Relaxed structures: Fm-3m SrF2(111) on F-43m CuI(111)A

4 cells of SrF2(111) on 4 of CuI(111)A, with [1-10] along [10-1]; the film is strained by +3.7% and +3.7% in the plane and −3.0% along its normal. The learned potential PET-MAD placed the film on the substrate, for up to three pairs of terminations. DFT then relaxed up to 6 Å on each side of the interface, with the rest of the substrate held and the rest of the film rigid, and the same atoms of each slab alone.

The interface (28 Cu, 48 F, 28 I and 24 Sr atoms), relaxed in r2SCAN+rVV10:
128
Lattice="8.4643 0 0 -4.2321 7.3303 0 0 0 56" pbc="T T F"
I 0.008 2.386 7.41
I -2.155 6.129 7.42
I 2.17 6.13 7.424
I 4.241 2.437 7.451
Cu 4.242 0.013 8.322
Cu 2.15 3.647 8.326
Cu 6.337 3.643 8.327
Cu 0.01 4.877 8.388
Cu 0.01 0 8.451
I -0.001 0.001 11.007
I 4.23 0.01 10.962
I 2.123 3.66 10.96
I 6.338 3.66 10.961
Cu 2.116 1.222 11.806
Cu 6.348 1.222 11.806
Cu 0 4.887 11.806
Cu 4.232 4.887 11.806
I 2.116 1.222 14.397
I 6.348 1.222 14.397
I 0 4.887 14.397
I 4.232 4.887 14.397
Cu 0 2.443 15.261
Cu 4.232 2.443 15.261
Cu -2.116 6.109 15.261
Cu 2.116 6.109 15.261
I 0 2.443 17.853
I 4.232 2.443 17.853
I -2.116 6.109 17.853
I 2.116 6.109 17.853
Cu 0 0 18.717
Cu 4.232 0 18.717
Cu -2.116 3.665 18.717
Cu 2.116 3.665 18.717
I 0 0 21.308
I 4.232 0 21.308
I -2.116 3.665 21.308
I 2.116 3.665 21.308
Cu 2.116 1.222 22.172
Cu 6.348 1.222 22.172
Cu 0 4.887 22.172
Cu 4.232 4.887 22.172
I 2.108 1.225 24.761
I 6.354 1.224 24.761
I -0.004 4.894 24.77
I 4.23 4.901 24.76
Cu 4.234 2.448 25.552
Cu 0.002 2.458 25.623
Cu -2.107 6.109 25.627
Cu 2.109 6.107 25.622
I 0.003 2.35 28.222
I 4.236 2.457 28.189
I -2.222 6.185 28.224
I 2.21 6.174 28.22
Cu -2.043 3.723 28.81
Cu 2.056 3.714 28.81
Cu 0 7.261 28.81
F 4.233 0.018 30.965
F -2.113 3.686 30.965
F 2.117 3.685 30.966
F 0.002 0.02 31.242
Sr 0.002 2.433 31.71
Sr 4.234 2.463 31.724
Sr -2.14 6.144 31.71
Sr 2.145 6.144 31.71
F 2.167 1.27 32.475
F 6.302 1.27 32.474
F 0.002 4.907 32.459
F 4.234 4.851 32.474
F 0.003 2.46 34.143
F -2.117 6.131 34.144
F 2.122 6.131 34.143
F 4.235 2.463 34.165
Sr 2.12 1.242 34.923
Sr 6.35 1.242 34.923
Sr 0.003 4.907 34.913
Sr 4.235 4.906 34.923
F 0.003 0.02 35.68
F 4.235 0.02 35.68
F -2.113 3.685 35.68
F 2.119 3.685 35.68
F 2.119 1.242 37.378
F 6.351 1.242 37.378
F 0.003 4.907 37.378
F 4.235 4.907 37.378
Sr 0.003 0.02 38.144
Sr 4.235 0.02 38.144
Sr -2.113 3.685 38.144
Sr 2.119 3.685 38.144
F 0.003 2.463 38.912
F 4.235 2.463 38.912
F -2.113 6.129 38.912
F 2.119 6.129 38.912
F 0.003 0.02 40.609
F 4.235 0.02 40.609
F -2.113 3.685 40.609
F 2.119 3.685 40.609
Sr 0.003 2.464 41.376
Sr 4.235 2.464 41.376
Sr -2.113 6.129 41.376
Sr 2.119 6.129 41.376
F 2.119 1.242 42.144
F 6.351 1.242 42.144
F 0.003 4.907 42.144
F 4.235 4.907 42.144
F 0.003 2.464 43.841
F 4.235 2.464 43.841
F -2.113 6.129 43.841
F 2.119 6.129 43.841
Sr 2.113 1.242 44.61
Sr 6.345 1.242 44.61
Sr -0.004 4.907 44.61
Sr 4.229 4.907 44.61
F 0.003 0.021 45.384
F 4.236 0.021 45.384
F -2.113 3.687 45.384
F 2.119 3.687 45.384
F 2.121 1.242 47.053
F 6.353 1.242 47.053
F 0.005 4.907 47.053
F 4.237 4.907 47.053
Sr 0.002 0.018 47.823
Sr 4.234 0.018 47.823
Sr -2.114 3.683 47.823
Sr 2.118 3.683 47.823
F 0.005 2.466 48.555
F 4.237 2.466 48.555
F -2.111 6.131 48.555
F 2.121 6.131 48.555

The strained slab of Fm-3m SrF2(111) alone (48 F and 24 Sr atoms), relaxed in r2SCAN+rVV10:
72
Lattice="8.4643 0 0 -4.2321 7.3303 0 0 0 30.72" pbc="T T F"
F 0.009 0.02 6.57
F 4.243 0.019 6.564
F -2.104 3.686 6.564
F 2.125 3.685 6.565
Sr 0.008 2.467 7.298
Sr 4.24 2.465 7.298
Sr -2.107 6.128 7.299
Sr 2.122 6.131 7.298
F 2.127 1.244 8.07
F 6.355 1.245 8.072
F 0.009 4.91 8.072
F 4.243 4.905 8.068
F 0.009 2.467 9.736
F 4.24 2.466 9.737
F -2.107 6.13 9.736
F 2.124 6.131 9.735
Sr 2.123 1.245 10.512
Sr 6.355 1.243 10.513
Sr 0.006 4.908 10.513
Sr 4.238 4.908 10.512
F 0.009 0.024 11.281
F 4.241 0.024 11.281
F -2.108 3.689 11.281
F 2.125 3.689 11.281
F 2.124 1.246 12.979
F 6.356 1.246 12.979
F 0.008 4.911 12.979
F 4.24 4.911 12.979
Sr 0.008 0.024 13.745
Sr 4.24 0.024 13.745
Sr -2.108 3.689 13.745
Sr 2.124 3.689 13.745
F 0.009 2.467 14.513
F 4.241 2.467 14.513
F -2.108 6.133 14.513
F 2.125 6.133 14.513
F 0.008 0.024 16.21
F 4.24 0.024 16.21
F -2.108 3.689 16.21
F 2.124 3.689 16.21
Sr 0.008 2.468 16.977
Sr 4.241 2.468 16.977
Sr -2.108 6.133 16.977
Sr 2.124 6.133 16.977
F 2.125 1.246 17.745
F 6.357 1.246 17.745
F 0.008 4.911 17.745
F 4.241 4.911 17.745
F 0.008 2.468 19.442
F 4.24 2.468 19.442
F -2.108 6.133 19.442
F 2.124 6.133 19.442
Sr 2.118 1.246 20.211
Sr 6.35 1.246 20.211
Sr 0.002 4.911 20.211
Sr 4.234 4.911 20.211
F 0.009 0.025 20.985
F 4.241 0.025 20.985
F -2.107 3.691 20.985
F 2.125 3.691 20.985
F 2.126 1.246 22.654
F 6.358 1.246 22.654
F 0.01 4.911 22.654
F 4.242 4.911 22.654
Sr 0.007 0.022 23.424
Sr 4.239 0.022 23.424
Sr -2.109 3.687 23.424
Sr 2.123 3.687 23.424
F 0.011 2.47 24.156
F 4.243 2.47 24.156
F -2.105 6.135 24.156
F 2.127 6.135 24.156

The interface (28 Cu, 48 F, 28 I and 24 Sr atoms), relaxed in r2SCAN+rVV10:
128
Lattice="8.4643 0 0 -4.2321 7.3303 0 0 0 57.6" pbc="T T F"
I 4.236 2.362 6.758
I -2.043 6.137 6.769
I 2.057 6.149 6.759
Cu 0.008 7.326 7.801
Cu 2.944 4.139 8.017
Cu 5.535 4.125 8.022
Cu 4.237 6.387 8.018
I 0.004 0.03 10.384
I 4.235 -0.001 10.367
I -2.086 3.651 10.387
I 2.096 3.652 10.383
Cu 2.148 1.207 11.222
Cu 6.328 1.204 11.222
Cu 0.007 4.917 11.223
Cu 4.24 4.886 11.164
I 2.116 1.222 13.806
I 6.348 1.222 13.806
I 0 4.887 13.806
I 4.232 4.887 13.806
Cu 0 2.443 14.67
Cu 4.232 2.443 14.67
Cu -2.116 6.109 14.67
Cu 2.116 6.109 14.67
I 0 2.443 17.262
I 4.232 2.443 17.262
I -2.116 6.109 17.262
I 2.116 6.109 17.262
Cu 0 0 18.125
Cu 4.232 0 18.125
Cu -2.116 3.665 18.125
Cu 2.116 3.665 18.125
I 0 0 20.717
I 4.232 0 20.717
I -2.116 3.665 20.717
I 2.116 3.665 20.717
Cu 2.116 1.222 21.581
Cu 6.348 1.222 21.581
Cu 0 4.887 21.581
Cu 4.232 4.887 21.581
I 2.116 1.222 24.173
I 6.348 1.222 24.173
I 0 4.887 24.173
I 4.232 4.887 24.173
Cu 4.211 2.355 25.174
Cu 2.036 6.126 25.175
Cu -0.053 2.405 25.322
Cu -2.182 6.065 25.268
Cu 4.829 0.342 26.822
Cu 0.621 0.356 26.866
Cu -1.493 4.023 26.858
I 4.825 2.798 27.612
I 2.717 6.446 27.617
I -1.502 6.465 27.746
I 0.554 2.765 27.805
Cu 2.717 4.004 28.581
I 2.83 4.069 30.995
F 7.193 1.674 33.201
F 5.114 5.359 33.316
F 2.961 1.619 33.354
F 0.796 5.367 33.361
Sr 0.838 2.891 34.009
Sr 5.078 2.892 34.008
Sr 2.959 6.564 34.008
Sr -1.276 6.558 34.055
F 0.81 0.464 34.791
F 5.111 0.472 34.792
F -1.279 4.08 34.791
F 2.963 4.118 34.757
F 0.85 2.898 36.444
F 5.072 2.899 36.446
F 2.962 6.553 36.445
F -1.271 6.56 36.464
Sr 0.841 0.454 37.229
Sr 5.082 0.454 37.228
Sr -1.271 4.112 37.229
Sr 2.962 4.117 37.217
F 2.962 1.673 37.987
F 7.194 1.673 37.987
F 0.846 5.339 37.987
F 5.078 5.339 37.987
F 0.845 0.452 39.684
F 5.077 0.452 39.684
F -1.271 4.117 39.684
F 2.961 4.117 39.684
Sr 2.961 1.673 40.451
Sr 7.193 1.673 40.451
Sr 0.845 5.339 40.451
Sr 5.077 5.339 40.451
F 0.846 2.895 41.219
F 5.078 2.895 41.219
F -1.27 6.56 41.219
F 2.962 6.56 41.219
F 2.961 1.673 42.916
F 7.193 1.673 42.916
F 0.845 5.338 42.916
F 5.077 5.338 42.916
Sr 0.845 2.895 43.683
Sr 5.077 2.895 43.683
Sr -1.271 6.56 43.683
Sr 2.961 6.56 43.683
F 0.846 0.452 44.45
F 5.078 0.452 44.45
F -1.27 4.117 44.45
F 2.962 4.117 44.45
F 0.845 2.895 46.148
F 5.077 2.895 46.148
F -1.271 6.56 46.148
F 2.961 6.56 46.148
Sr 0.842 0.446 46.917
Sr 5.074 0.446 46.917
Sr -1.274 4.111 46.917
Sr 2.958 4.111 46.917
F 2.961 1.675 47.691
F 7.193 1.675 47.691
F 0.844 5.34 47.691
F 5.077 5.34 47.691
F 0.846 0.453 49.36
F 5.078 0.453 49.36
F -1.27 4.119 49.36
F 2.962 4.119 49.36
Sr 2.963 1.671 50.13
Sr 7.195 1.671 50.13
Sr 0.846 5.337 50.13
Sr 5.079 5.337 50.13
F 0.845 2.898 50.862
F 5.077 2.898 50.862
F -1.272 6.564 50.862
F 2.96 6.564 50.862
